Relaxed point defects in ZnAgInSe3 (C2221)

Each is one defect in a periodic cell, named by the atoms that it adds and removes. Nearby atoms may have rearranged, and its site needn't be the most stable one. Unless it was free, the lattice is the bulk crystal's, which may come from another functional.

One Se vacancy (Ag8In8Se23Zn8, charge +2), relaxed in r2SCAN:
47
Lattice="8.8868 -2.986 -5.9137 8.8868 -2.986 5.9137 -8.8868 -8.9579 0" pbc="T T T"
Se 5.833 -4.479 -4.524
Se -0.032 -10.382 -4.318
In 1.516 -12.011 -2.995
Ag 7.281 -6.04 -2.989
Zn 4.534 -2.947 -3.048
Ag -1.679 -8.867 -2.873
Zn 4.804 -9.461 -2.543
In 1.074 -5.45 -2.498
Se 11.994 -7.34 -1.607
Se 3.29 -4.591 -1.637
Se 5.801 -13.45 -1.464
Se -3.099 -10.503 -1.451
Se 5.78 -7.533 -1.469
Se 8.843 -4.52 -1.525
Se 3.028 -10.567 -1.42
Se 8.948 -10.357 -1.44
Se -0.059 -7.442 -1.398
Zn 13.726 -8.542 -0.511
Ag 10.156 -12.333 -0.331
Ag 1.665 -3.135 -0.195
Zn -4.525 -9.056 -0.06
Zn 4.434 -12.023 0.008
Zn 4.453 -6.04 0.04
Ag 10.517 -5.859 -0.047
In 16.32 -5.907 0.011
In 7.389 -3.008 0.004
Ag 1.561 -8.955 0.05
In 7.382 -8.94 0.078
In -1.587 -5.981 0.17
Se 5.761 -10.45 1.414
Se -3.182 -7.551 1.442
Se 8.866 -7.285 1.444
Se 5.776 -4.482 1.423
Se 0.048 -4.436 1.435
Se 3.054 -1.53 1.422
Se -0.033 -10.429 1.502
Se 3.114 -7.462 1.504
Se 12.015 -4.475 1.525
In 1.529 -11.936 2.931
Zn 4.451 -8.976 2.89
In 1.572 -5.937 2.927
Zn 4.499 -2.912 2.853
Ag -1.549 -8.877 3.043
Ag 7.201 -5.943 3.073
Se 3.168 -10.482 4.36
Se 8.913 -4.476 4.443
Se 5.736 -7.573 4.504

One Se vacancy (Ag8In8Se23Zn8, charge -2), relaxed in r2SCAN:
47
Lattice="8.8868 -2.986 -5.9137 8.8868 -2.986 5.9137 -8.8868 -8.9579 0" pbc="T T T"
Se 5.722 -4.49 -4.502
Se 3.081 -7.544 -4.436
Ag -1.049 -9.613 -3.583
In 1.527 -11.296 -3.307
In 1.551 -6.004 -2.982
Ag 7.39 -5.844 -2.966
Zn 4.472 -3.041 -2.967
Zn 4.511 -8.949 -2.924
Se -0.109 -7.58 -1.693
Se 9.051 -4.218 -1.702
Se -3 -10.409 -1.613
Se 5.618 -13.48 -1.508
Se 11.991 -7.496 -1.55
Se 3.069 -4.503 -1.474
Se 3.23 -10.385 -1.417
Se 5.877 -7.451 -1.445
Se 8.948 -10.592 -1.282
Zn -4.449 -9.013 -0.08
Ag 1.516 -8.908 -0.082
In -1.509 -6.057 -0.057
Ag 10.443 -5.863 -0.127
In 7.415 -2.98 -0.12
Zn 4.442 -11.949 0.011
Zn 13.294 -8.983 0.029
Zn 4.447 -5.991 0.003
Ag 1.514 -2.903 0.01
In 7.344 -9.002 0.087
In 16.223 -5.484 0.336
Ag 10.108 -12.441 0.566
Se -3.091 -7.491 1.424
Se 5.815 -4.446 1.38
Se -0.018 -10.44 1.479
Se 3.117 -7.499 1.515
Se 8.915 -7.41 1.468
Se 0.009 -4.586 1.486
Se 3.087 -1.391 1.467
Se 5.858 -10.558 1.564
Se 11.956 -4.461 1.554
Zn 4.394 -2.952 2.838
In 1.464 -11.97 3.035
Zn 4.456 -9.029 2.994
In 1.515 -6.077 3.036
Ag 7.339 -5.885 3.041
Ag -1.608 -8.976 3.077
Se 3.008 -10.415 4.497
Se 5.781 -7.497 4.458
Se 8.752 -4.294 4.601

One Se vacancy (Ag8In8Se23Zn8, charge +1, atomic moments summing to 0.7 μB), relaxed in r2SCAN:
47
Lattice="8.8868 -2.986 -5.9137 8.8868 -2.986 5.9137 -8.8868 -8.9579 0" pbc="T T T"
Se 5.846 -4.449 -4.53
Se -0.03 -10.354 -4.324
In 1.495 -12.011 -3.014
Ag 7.271 -6.03 -2.992
Zn 4.522 -2.984 -2.953
Ag -1.649 -8.78 -2.883
Zn 4.731 -9.462 -2.556
In 0.719 -5.023 -2.198
Se 3.331 -4.69 -1.705
Se 12.01 -7.354 -1.606
Se 5.78 -13.435 -1.467
Se -3.054 -10.476 -1.465
Se 8.947 -10.412 -1.488
Se 5.729 -7.549 -1.531
Se 8.844 -4.516 -1.534
Se 2.99 -10.589 -1.406
Se -0.023 -7.444 -1.387
Zn 13.744 -8.545 -0.493
Ag 10.175 -12.355 -0.35
Ag 1.737 -3.197 -0.182
Zn -4.502 -9.077 -0.07
Zn 4.416 -12.028 0.03
In 7.367 -8.939 -0.022
Zn 4.477 -5.981 0.014
Ag 10.526 -5.87 -0.044
In 16.314 -5.877 0.004
In 7.385 -3.012 0.006
Ag 1.582 -8.92 0.071
In -1.552 -6.059 0.175
Se 8.835 -7.329 1.291
Se 5.76 -10.44 1.374
Se 3.054 -1.537 1.419
Se -0.006 -10.45 1.493
Se -3.216 -7.559 1.452
Se 3.164 -7.439 1.503
Se 0.046 -4.456 1.47
Se 5.815 -4.49 1.467
Se 12.032 -4.509 1.545
In 1.532 -11.968 2.931
Zn 4.481 -8.968 2.886
In 1.583 -5.957 2.932
Zn 4.503 -2.92 2.852
Ag -1.558 -8.91 3.002
Ag 7.281 -6.026 3.069
Se 3.189 -10.502 4.341
Se 5.738 -7.591 4.541
Se 8.924 -4.459 4.486

One Se vacancy (Ag8In8Se23Zn8, charge -1, atomic moments summing to 0.7 μB), relaxed in r2SCAN:
47
Lattice="8.8868 -2.986 -5.9137 8.8868 -2.986 5.9137 -8.8868 -8.9579 0" pbc="T T T"
Se 3.073 -7.544 -4.461
Se 5.765 -4.448 -4.494
Ag -1.046 -9.61 -3.571
In 1.463 -11.409 -3.278
In 1.548 -5.999 -2.998
Ag 7.387 -5.886 -2.978
Zn 4.464 -3.027 -2.961
Zn 4.51 -8.93 -2.949
Se -0.098 -7.596 -1.712
Se 9.024 -4.247 -1.69
Se -2.991 -10.402 -1.629
Se 5.671 -13.435 -1.457
Se 3.168 -10.379 -1.491
Se 11.998 -7.487 -1.536
Se 3.073 -4.503 -1.487
Se 5.861 -7.457 -1.442
Se 8.956 -10.591 -1.264
Zn -4.432 -8.992 -0.086
Ag 1.52 -8.898 -0.063
In -1.501 -6.069 -0.07
Ag 10.443 -5.872 -0.11
In 7.403 -2.966 -0.106
Zn 4.391 -11.921 0.001
Zn 13.324 -8.967 0.012
Zn 4.442 -5.985 0.004
Ag 1.537 -2.932 0.043
In 7.34 -8.996 0.09
In 16.282 -5.551 0.277
Ag 10.049 -12.467 0.559
Se -3.086 -7.487 1.423
Se 5.795 -4.42 1.389
Se 5.841 -10.577 1.546
Se -0.019 -10.432 1.48
Se 3.131 -7.508 1.518
Se 8.9 -7.396 1.473
Se 0.017 -4.608 1.485
Se 3.096 -1.374 1.478
Se 11.947 -4.451 1.554
Zn 4.411 -2.938 2.889
In 1.468 -11.947 3.028
Zn 4.457 -9.031 3.008
In 1.531 -6.089 3.041
Ag 7.325 -5.866 3.03
Ag -1.588 -8.941 3.058
Se 2.995 -10.412 4.523
Se 5.795 -7.495 4.453
Se 8.778 -4.307 4.612

One In vacancy (Ag8In7Se24Zn8, charge -3), relaxed in r2SCAN:
47
Lattice="8.8868 -2.986 -5.9137 8.8868 -2.986 5.9137 -8.8868 -8.9579 0" pbc="T T T"
Se 5.783 -4.466 -4.474
Se 0.011 -10.411 -4.432
Se 3.094 -7.437 -4.398
In 1.443 -5.849 -3.051
Ag -1.71 -8.832 -3.018
Zn 4.449 -2.989 -2.951
In 1.528 -11.919 -2.931
Zn 4.533 -8.793 -2.885
Ag 7.159 -6.092 -2.877
Se 3.141 -10.46 -1.533
Se 0.024 -7.466 -1.479
Se 11.974 -7.481 -1.533
Se 3.106 -4.485 -1.521
Se 8.893 -4.528 -1.5
Se 5.754 -13.427 -1.448
Se -3.082 -10.472 -1.443
Se 8.774 -10.27 -1.351
Se 5.867 -7.622 -1.291
Ag 10.414 -11.834 -0.133
Zn 4.486 -6.062 -0.14
Zn 13.275 -8.964 -0.014
Zn -4.438 -8.945 0.005
Ag 1.642 -8.947 0.023
In -1.522 -5.974 -0.004
In 16.239 -5.926 0.004
Ag 1.575 -2.982 0.006
In 7.372 -3.043 0.013
Zn 4.488 -11.844 0.125
Ag 10.388 -6.101 0.146
Se 5.881 -10.304 1.285
Se 8.736 -7.679 1.325
Se 5.767 -4.504 1.439
Se -0.008 -10.454 1.484
Se -3.114 -7.444 1.461
Se 3.152 -7.423 1.524
Se 0.003 -4.483 1.487
Se 11.988 -4.479 1.5
Se 3.124 -1.475 1.518
Zn 4.549 -9.071 2.839
Ag 7.397 -6.12 2.862
In 1.544 -11.947 2.971
In 1.46 -6.117 3.016
Zn 4.476 -3.022 2.971
Ag -1.485 -8.855 3.072
Se 3.128 -10.46 4.405
Se 8.844 -4.478 4.415
Se 5.755 -7.493 4.46

One In vacancy (Ag8In7Se24Zn8, charge -2, atomic moments summing to 0.7 μB), relaxed in r2SCAN:
47
Lattice="8.8868 -2.986 -5.9137 8.8868 -2.986 5.9137 -8.8868 -8.9579 0" pbc="T T T"
Se 0.012 -10.434 -4.457
Se 3.112 -7.469 -4.413
Se 5.785 -4.499 -4.449
Ag -1.681 -8.824 -3.058
In 1.464 -5.889 -3.072
Zn 4.45 -2.988 -2.952
In 1.52 -11.933 -2.939
Zn 4.512 -8.832 -2.874
Ag 7.193 -6.089 -2.828
Se 3.122 -10.467 -1.533
Se -3.085 -10.442 -1.466
Se 0.022 -7.464 -1.496
Se 11.991 -7.463 -1.507
Se 3.087 -4.491 -1.54
Se 8.896 -4.507 -1.458
Se 5.758 -13.444 -1.423
Se 8.779 -10.252 -1.314
Se 5.834 -7.63 -1.273
Ag 10.417 -11.838 -0.148
Zn 4.457 -6.046 -0.127
Zn 13.297 -8.978 -0.019
Zn -4.432 -8.941 0.02
Ag 1.636 -8.948 0.016
In -1.511 -5.972 -0.005
In 16.242 -5.976 0.003
Ag 1.573 -2.988 0.011
In 7.365 -2.992 0.017
Zn 4.473 -11.848 0.1
Ag 10.392 -6.095 0.179
Se 5.847 -10.288 1.277
Se 8.745 -7.732 1.262
Se 5.762 -4.489 1.418
Se -0.002 -10.419 1.514
Se -3.102 -7.434 1.475
Se 3.126 -7.411 1.53
Se -0.003 -4.48 1.51
Se 11.994 -4.468 1.499
Se 3.124 -1.478 1.513
Zn 4.53 -9.036 2.846
Ag 7.39 -6.124 2.797
In 1.548 -11.943 2.978
In 1.483 -6.064 3.04
Zn 4.48 -3.012 2.965
Ag -1.514 -8.86 3.096
Se 3.14 -10.447 4.407
Se 5.78 -7.491 4.439
Se 8.847 -4.514 4.384

One interstitial Se atom (Ag8In8Se25Zn8, charge -2), loosely relaxed in r2SCAN:
49
Lattice="8.8868 -2.986 -5.9137 8.8868 -2.986 5.9137 -8.8868 -8.9579 0" pbc="T T T"
Se 3.119 -7.231 -4.75
Se 5.947 -4.637 -4.564
Se -0.036 -10.453 -4.523
Zn 4.491 -8.791 -3.505
In 1.661 -11.749 -2.953
In 1.604 -6.019 -3.019
Ag -1.549 -8.98 -2.922
Ag 7.407 -6.037 -2.852
Zn 4.699 -3.405 -2.8
Ag 6.726 -11.495 -2.543
Se 3.035 -9.845 -2.045
Se 11.993 -7.383 -1.655
Se 8.959 -4.431 -1.562
Se -3.012 -10.611 -1.473
Se 8.889 -10.445 -1.5
Se 0.112 -7.53 -1.493
Se 5.777 -7.547 -1.516
Se 3.151 -4.698 -1.389
Se 5.533 -13.445 -1.289
Zn 13.396 -8.812 -0.245
In -1.428 -5.928 -0.182
Zn -4.399 -9.052 -0.132
In 16.233 -5.953 -0.084
Ag 10.5 -12.008 -0.05
In 7.294 -9.026 0
Ag 10.494 -5.938 0.001
Ag 1.663 -2.959 -0.047
Zn 4.468 -6.156 0.054
In 7.531 -2.944 0.076
Se 2.131 -11.259 0.423
Zn 4.214 -12.384 0.504
Ag 0.95 -8.875 0.635
Se -3.05 -7.399 1.191
Se 8.881 -7.525 1.44
Se 0.042 -4.477 1.409
Se 5.799 -4.515 1.367
Se 5.768 -10.548 1.457
Se 3.093 -7.564 1.541
Se 3.16 -1.428 1.467
Se -0.739 -10.36 2.023
Se 12.019 -5.082 1.957
In 1.483 -11.95 2.765
Zn 4.521 -2.964 2.824
Zn 4.449 -9.1 2.948
In 1.548 -5.988 2.903
Ag 7.36 -5.941 2.914
Se 5.785 -7.496 4.329
Se 3.105 -10.572 4.37
Se 8.916 -4.474 4.408

One interstitial Se atom (Ag8In8Se25Zn8, charge -1, atomic moments summing to 0.7 μB), relaxed in r2SCAN:
49
Lattice="8.8868 -2.986 -5.9137 8.8868 -2.986 5.9137 -8.8868 -8.9579 0" pbc="T T T"
Se 3.154 -7.249 -4.645
Se -0.026 -10.57 -4.503
Se 5.881 -4.574 -4.547
Zn 4.538 -8.761 -3.189
In 1.53 -6.082 -2.967
Ag 7.278 -6.112 -2.951
Ag -1.517 -9.146 -2.9
Zn 4.618 -3.341 -2.774
In 1.548 -11.871 -2.744
Se 2.467 -9.468 -2.28
Se 11.906 -7.366 -1.594
Se 8.931 -10.49 -1.464
Se 8.755 -4.533 -1.492
Se 5.746 -13.529 -1.408
Se -3.142 -10.558 -1.397
Se 5.778 -7.56 -1.406
Se -0.126 -7.42 -1.445
Se 3.094 -4.67 -1.399
Zn 13.311 -8.774 -0.184
Se 2.496 -11.366 -0.086
Zn -4.531 -8.98 -0.055
In 16.333 -6.071 -0.116
In 7.376 -9.045 0.032
In -1.584 -5.859 -0.028
Ag 1.682 -2.9 -0.004
Ag 10.525 -12.027 0.06
Zn 4.412 -6.105 0.067
Ag 10.38 -5.928 0.055
In 7.345 -3.008 0.079
Ag 1.289 -8.906 0.238
Zn 4.598 -12.347 0.373
Se -3.167 -7.402 1.359
Se 0.051 -4.457 1.429
Se 5.871 -10.542 1.527
Se 8.863 -7.518 1.507
Se 5.734 -4.532 1.461
Se 3.104 -7.548 1.56
Se 3.11 -1.379 1.604
Se -0.351 -10.392 1.726
Se 12.115 -4.944 1.768
In 1.638 -11.947 2.599
In 1.526 -5.993 2.929
Zn 4.45 -2.986 2.9
Zn 4.499 -9.057 2.963
Ag 7.34 -5.943 3
Ag -1.854 -8.725 3.155
Se 3.079 -10.527 4.314
Se 9.04 -4.475 4.301
Se 5.718 -7.439 4.399

One interstitial Ag atom (Ag9In8Se24Zn8, charge +1), relaxed in r2SCAN:
49
Lattice="8.8868 -2.986 -5.9137 8.8868 -2.986 5.9137 -8.8868 -8.9579 0" pbc="T T T"
Se -0.02 -10.387 -4.453
Se 5.78 -4.475 -4.484
Se 3.138 -7.403 -4.413
In 1.538 -11.922 -3.082
Zn 4.563 -8.84 -3.038
Ag 7.206 -6.109 -3.035
In 1.537 -5.959 -2.953
Ag -1.602 -8.92 -2.923
Zn 4.541 -3.089 -2.885
Se 3.198 -10.444 -1.609
Se 8.801 -4.483 -1.577
Se -3.116 -10.451 -1.451
Se 0.04 -7.483 -1.472
Se 11.984 -7.444 -1.504
Se 3.118 -4.501 -1.488
Se 5.769 -13.466 -1.442
Se 8.935 -10.449 -1.44
Se 5.772 -7.479 -1.39
Ag 1.528 -11.923 -0.004
Zn 4.507 -11.916 -0.002
Ag 10.536 -11.945 0.04
Ag 1.602 -9.029 0.021
Zn -4.446 -8.946 0.003
In 7.41 -8.941 0.024
Zn 13.308 -8.931 -0.034
In -1.491 -5.961 -0.026
Zn 4.387 -5.986 0.029
In 16.253 -5.962 0.014
Ag 10.521 -5.852 0.01
Ag 1.618 -2.963 0.006
In 7.265 -2.996 0.033
Se 5.798 -10.41 1.448
Se -3.097 -7.421 1.417
Se 3.094 -7.469 1.52
Se 8.941 -7.415 1.464
Se 0.032 -4.468 1.459
Se 5.744 -4.505 1.475
Se 3.156 -1.486 1.494
Se -0.09 -10.429 1.596
Se 12.093 -4.425 1.621
Zn 4.487 -8.928 2.944
In 1.535 -5.963 2.965
Ag 7.301 -6.011 2.954
Zn 4.458 -3 2.97
In 1.539 -11.927 3.112
Ag -1.695 -8.795 3.102
Se 3.165 -10.423 4.427
Se 5.775 -7.472 4.471
Se 8.862 -4.512 4.458

One interstitial In atom (Ag8In9Se24Zn8, charge +3), loosely relaxed in r2SCAN:
49
Lattice="8.8868 -2.986 -5.9137 8.8868 -2.986 5.9137 -8.8868 -8.9579 0" pbc="T T T"
Se -0.069 -10.345 -4.494
Se 5.776 -4.486 -4.475
Se 3.119 -7.404 -4.405
In 1.545 -11.913 -3.317
Zn 4.656 -8.729 -3.099
Ag 7.198 -6.105 -3.009
Ag -1.607 -8.894 -2.919
In 1.517 -5.969 -2.948
Zn 4.571 -3.215 -2.824
Se 3.144 -10.539 -1.606
Se 8.851 -4.368 -1.55
Se 5.825 -13.49 -1.509
Se -3.172 -10.428 -1.524
Se 0.014 -7.48 -1.463
Se 11.984 -7.448 -1.495
Se 3.077 -4.514 -1.467
Se 8.969 -10.464 -1.438
Se 5.774 -7.468 -1.362
Zn 4.721 -11.904 -0.052
In 1.567 -11.919 0
Ag 1.591 -8.967 0.011
Zn -4.435 -8.916 -0.001
In 7.458 -8.931 0.001
Zn 13.287 -8.946 -0.027
Zn 4.338 -6.006 0.029
In 16.236 -5.981 0.015
In -1.482 -5.939 0
Ag 1.592 -2.966 0.016
In 7.067 -3.005 0.02
Ag 10.549 -11.953 0.051
Ag 10.544 -5.925 0.053
Se 5.838 -10.377 1.438
Se -3.091 -7.424 1.442
Se 3.197 -1.518 1.438
Se 3.081 -7.48 1.531
Se 8.932 -7.403 1.486
Se 5.693 -4.549 1.499
Se 0.027 -4.441 1.493
Se -0.06 -10.552 1.554
Se 12.059 -4.302 1.587
Zn 4.513 -8.9 2.924
Ag 7.255 -6.05 2.955
In 1.529 -5.956 2.966
Zn 4.436 -3.018 2.984
Ag -1.661 -8.757 3.108
In 1.545 -11.941 3.336
Se 3.208 -10.375 4.446
Se 5.764 -7.479 4.496
Se 8.81 -4.57 4.473

One interstitial In atom (Ag8In9Se24Zn8, charge +1), loosely relaxed in r2SCAN:
49
Lattice="8.8868 -2.986 -5.9137 8.8868 -2.986 5.9137 -8.8868 -8.9579 0" pbc="T T T"
Se 0.002 -10.652 -4.453
Se 5.729 -4.485 -4.516
Se 3.143 -7.412 -4.4
Zn 4.429 -8.988 -2.989
Ag 7.263 -5.907 -2.966
Zn 4.452 -2.987 -3.03
In 1.569 -12.042 -2.89
In 1.499 -5.825 -2.918
Ag -1.78 -8.959 -2.709
Se 8.889 -10.406 -1.577
Se 12.02 -7.492 -1.571
Se 5.755 -13.456 -1.468
Se 3.109 -10.47 -1.526
Se 5.69 -7.423 -1.531
Se 8.883 -4.535 -1.453
Se 3.125 -4.435 -1.518
Se -3.188 -10.569 -1.383
Se 0.007 -7.422 -1.346
Ag 10.739 -12.095 -0.125
Zn 13.3 -8.969 -0.064
In 7.318 -8.784 -0.106
In 16.187 -6.052 -0.091
Zn 4.41 -11.954 -0.028
Zn -4.478 -8.989 0.025
Ag 1.615 -9.015 0.03
Zn 4.395 -5.954 -0.016
Ag 10.558 -6.019 -0.025
Ag 1.59 -2.964 0.007
In 7.379 -3.03 0.023
In -1.575 -5.946 0.094
In 8.879 -10.846 1.438
Se 5.741 -10.404 1.373
Se 5.753 -4.488 1.421
Se -0.023 -10.442 1.475
Se -3.158 -7.482 1.455
Se 3.126 -7.451 1.472
Se 8.839 -7.298 1.46
Se 12.006 -4.466 1.472
Se -0.025 -4.399 1.475
Se 3.122 -1.51 1.517
In 1.491 -11.985 2.902
Zn 4.468 -8.935 2.911
In 1.546 -5.93 2.86
Zn 4.485 -3.001 2.93
Ag -1.612 -8.966 2.967
Ag 7.184 -5.97 3.009
Se 3.209 -10.582 4.274
Se 8.883 -4.527 4.394
Se 5.74 -7.525 4.478

One interstitial In atom (Ag8In9Se24Zn8, charge +2, atomic moments summing to 0.7 μB), relaxed in r2SCAN:
49
Lattice="8.8868 -2.986 -5.9137 8.8868 -2.986 5.9137 -8.8868 -8.9579 0" pbc="T T T"
Se 5.745 -4.498 -4.501
Se -0.021 -10.614 -4.443
Se 3.07 -7.419 -4.416
Zn 4.411 -9.004 -3.017
Ag 7.328 -5.927 -2.994
Zn 4.484 -2.959 -3.041
In 1.58 -12.027 -2.871
Ag -1.758 -8.991 -2.782
In 1.62 -5.793 -2.836
Se 5.63 -7.362 -1.592
Se 5.743 -13.463 -1.477
Se 3.124 -10.46 -1.513
Se 8.833 -10.424 -1.501
Se 11.995 -7.464 -1.542
Se 3.171 -4.357 -1.46
Se -3.17 -10.537 -1.385
Se 0.046 -7.441 -1.445
Se 8.883 -4.526 -1.45
In 7.206 -8.75 -0.186
Ag 10.658 -12.165 -0.108
Zn 13.29 -8.939 -0.064
In 16.171 -6.057 -0.109
Zn 4.411 -11.978 -0.033
Zn -4.478 -8.984 0.037
Ag 1.605 -9.011 0.02
In -1.579 -5.964 0.028
Ag 10.491 -6.02 0.023
Zn 4.403 -5.927 0.025
In 7.38 -3.014 0.03
Ag 1.535 -2.972 0.058
In 8.875 -10.794 1.419
Se 5.784 -10.409 1.361
Se -3.137 -7.477 1.445
Se -0.015 -10.427 1.481
Se 3.12 -7.462 1.476
Se 8.851 -7.469 1.454
Se -0.018 -4.497 1.482
Se 5.783 -4.489 1.451
Se 12.001 -4.468 1.472
Se 3.106 -1.499 1.513
In 1.502 -11.972 2.909
Zn 4.483 -8.919 2.925
In 1.568 -5.963 2.923
Zn 4.464 -3.005 2.918
Ag -1.621 -8.978 2.968
Ag 7.275 -6.003 2.964
Se 3.219 -10.559 4.282
Se 8.894 -4.522 4.399
Se 5.751 -7.488 4.465

Se in place of one Ag atom (Ag7In8Se25Zn8, charge +3), relaxed in r2SCAN:
48
Lattice="8.8868 -2.986 -5.9137 8.8868 -2.986 5.9137 -8.8868 -8.9579 0" pbc="T T T"
Se -0.022 -10.414 -4.455
Se 5.775 -4.479 -4.509
Se 3.143 -7.455 -4.434
In 1.391 -11.999 -2.999
Zn 4.503 -8.855 -2.971
Ag 7.276 -5.952 -2.959
In 1.647 -5.934 -2.995
Zn 4.488 -3.013 -2.993
Ag -1.631 -9.01 -2.943
Se 12.001 -7.527 -1.56
Se 5.764 -13.436 -1.499
Se 3.107 -10.484 -1.533
Se 8.897 -10.49 -1.468
Se -0.005 -7.51 -1.499
Se 3.126 -4.451 -1.491
Se -3.171 -10.454 -1.439
Se 5.8 -7.48 -1.425
Se 8.89 -4.538 -1.422
Zn 4.493 -5.911 -0.072
In 7.284 -3.027 -0.083
Ag 10.491 -11.943 0.031
Zn -4.514 -8.962 0.014
Se 1.581 -8.956 -0.018
In 7.389 -8.976 0.008
Zn 13.328 -8.962 -0.036
Ag 10.493 -6.074 0.028
In 16.226 -5.95 -0.018
Ag 1.578 -2.913 -0.038
Zn 4.491 -12.017 0.066
In -1.614 -5.94 0.095
Se 5.801 -10.461 1.446
Se -0.009 -4.422 1.419
Se 0.015 -10.393 1.493
Se -3.183 -7.464 1.477
Se 3.11 -7.451 1.531
Se 8.883 -7.501 1.533
Se 5.777 -4.467 1.475
Se 12.009 -4.513 1.473
Se 3.08 -1.45 1.537
Zn 4.425 -2.984 2.947
In 1.65 -11.984 2.987
Zn 4.519 -9.067 2.989
Ag -1.614 -8.903 2.968
Ag 7.301 -5.979 2.979
In 1.409 -5.917 2.982
Se 3.118 -10.444 4.426
Se 5.77 -7.507 4.424
Se 8.871 -4.42 4.37

Se in place of one Ag atom (Ag7In8Se25Zn8, charge +1), loosely relaxed in r2SCAN:
48
Lattice="8.8868 -2.986 -5.9137 8.8868 -2.986 5.9137 -8.8868 -8.9579 0" pbc="T T T"
Se -0.004 -10.429 -4.452
Se 5.796 -4.45 -4.474
Se 3.12 -7.427 -4.403
Ag -1.715 -9.007 -3.058
In 1.451 -12.03 -3.028
Zn 4.501 -8.847 -2.957
Ag 7.26 -5.966 -2.931
In 1.592 -5.922 -2.94
Zn 4.501 -2.996 -2.938
Se 3.143 -10.577 -1.593
Se -0.156 -7.405 -1.604
Se 5.803 -13.411 -1.478
Se 8.957 -10.429 -1.456
Se 12.031 -7.429 -1.49
Se 3.166 -4.491 -1.479
Se -3.113 -10.459 -1.423
Se 5.77 -7.456 -1.4
Se 8.905 -4.537 -1.446
Se 1.067 -9.5 -0.546
Ag 10.518 -11.962 0.018
In 7.39 -8.958 -0.01
Zn -4.457 -8.949 0.017
Zn 13.325 -8.919 0.004
In 16.253 -5.958 -0.019
In 7.319 -3.056 -0.038
Ag 1.578 -2.997 -0.038
Zn 4.493 -11.987 0.069
Zn 4.395 -6.003 0.097
Ag 10.483 -6.019 0.071
In -1.534 -5.911 0.112
Se 5.744 -10.381 1.419
Se -0.028 -10.486 1.514
Se 3.068 -7.482 1.507
Se 8.871 -7.465 1.53
Se -3.142 -7.433 1.485
Se 5.766 -4.468 1.475
Se 12.03 -4.485 1.522
Se 0.034 -4.435 1.522
Se 3.116 -1.497 1.477
Zn 4.478 -8.849 2.941
In 1.667 -11.938 3.028
Ag -1.557 -8.845 2.998
In 1.609 -5.952 2.967
Ag 7.275 -5.964 2.991
Zn 4.466 -2.962 2.956
Se 3.202 -10.411 4.417
Se 8.907 -4.441 4.391
Se 5.792 -7.457 4.516

Se in place of one Ag atom (Ag7In8Se25Zn8, charge +2, atomic moments summing to 0.7 μB), relaxed in r2SCAN:
48
Lattice="8.8868 -2.986 -5.9137 8.8868 -2.986 5.9137 -8.8868 -8.9579 0" pbc="T T T"
Se 5.75 -4.483 -4.488
Se -0.013 -10.426 -4.443
Se 3.118 -7.457 -4.407
In 1.416 -11.984 -2.956
Zn 4.506 -8.898 -2.986
Ag 7.269 -5.976 -2.973
In 1.57 -5.924 -3.001
Zn 4.462 -3.018 -2.961
Ag -1.674 -9.066 -2.939
Se 5.765 -13.471 -1.455
Se 3.18 -10.52 -1.544
Se 8.859 -10.507 -1.479
Se -0.064 -7.455 -1.544
Se 11.99 -7.528 -1.547
Se 3.096 -4.471 -1.495
Se -3.172 -10.494 -1.403
Se 5.784 -7.487 -1.433
Se 8.849 -4.521 -1.446
Se 1.933 -8.595 -0.304
Zn 4.502 -5.889 -0.068
Ag 10.489 -11.94 0.018
Zn -4.515 -8.97 0.005
In 7.374 -8.97 0.007
Zn 13.3 -8.975 -0.013
Ag 10.499 -6.011 -0.019
In 16.24 -5.987 0.009
In 7.347 -2.982 0.014
Ag 1.611 -2.916 0.007
Zn 4.474 -12.038 0.086
In -1.595 -5.947 0.071
Se -3.161 -7.471 1.45
Se -0.001 -4.439 1.433
Se 5.798 -10.469 1.45
Se 0.001 -10.402 1.488
Se 8.879 -7.452 1.475
Se 5.781 -4.466 1.475
Se 11.988 -4.51 1.511
Se 3.177 -7.402 1.553
Se 3.097 -1.449 1.566
In 1.53 -11.968 2.944
Ag -1.634 -8.979 2.946
Zn 4.51 -9.104 3.022
Ag 7.283 -5.998 2.984
In 1.41 -5.944 2.995
Zn 4.437 -3.001 2.959
Se 3.078 -10.485 4.414
Se 5.743 -7.513 4.446
Se 8.868 -4.482 4.415

Ag in place of one Se atom (Ag9In8Se23Zn8, charge +1), relaxed in r2SCAN:
48
Lattice="8.8868 -2.986 -5.9137 8.8868 -2.986 5.9137 -8.8868 -8.9579 0" pbc="T T T"
Ag -0.007 -10.008 -4.464
Se 5.79 -4.475 -4.476
Se 3.169 -7.434 -4.348
In 1.446 -11.895 -3.083
Ag 7.302 -5.984 -2.961
In 1.534 -5.936 -2.966
Zn 4.453 -3.029 -2.985
Zn 4.495 -9.012 -2.94
Ag -1.819 -8.701 -2.747
Se 3.096 -10.501 -1.572
Se -3.105 -10.524 -1.47
Se 8.807 -10.51 -1.471
Se 0.072 -7.521 -1.488
Se 5.77 -7.491 -1.455
Se 11.999 -7.517 -1.519
Se 3.116 -4.493 -1.505
Se 8.918 -4.483 -1.529
Se 5.773 -13.501 -1.419
Ag 10.731 -11.667 -0.228
Zn 4.378 -12.007 -0.052
Zn -4.449 -9.015 -0.003
Ag 1.664 -9.034 0.028
Zn 13.35 -8.964 -0.027
In 7.358 -8.918 0.023
In -1.511 -6.015 -0.005
Zn 4.419 -5.993 -0.012
Ag 10.509 -5.973 -0.025
Ag 1.594 -3.01 0.041
In 7.386 -3.029 -0.007
In 16.313 -5.935 0.088
Se 5.729 -10.457 1.373
Se -3.117 -7.486 1.417
Se 5.763 -4.482 1.424
Se -0.003 -10.458 1.47
Se 3.126 -7.48 1.519
Se 8.888 -7.412 1.479
Se 0.002 -4.524 1.485
Se 11.992 -4.476 1.519
Se 3.12 -1.488 1.515
Ag -1.662 -9.033 2.931
In 1.493 -11.978 2.957
Zn 4.454 -8.987 2.964
In 1.522 -6.026 2.97
Ag 7.266 -5.951 2.986
Zn 4.459 -3.026 2.96
Se 3.111 -10.521 4.406
Se 5.785 -7.521 4.462
Se 8.872 -4.493 4.483
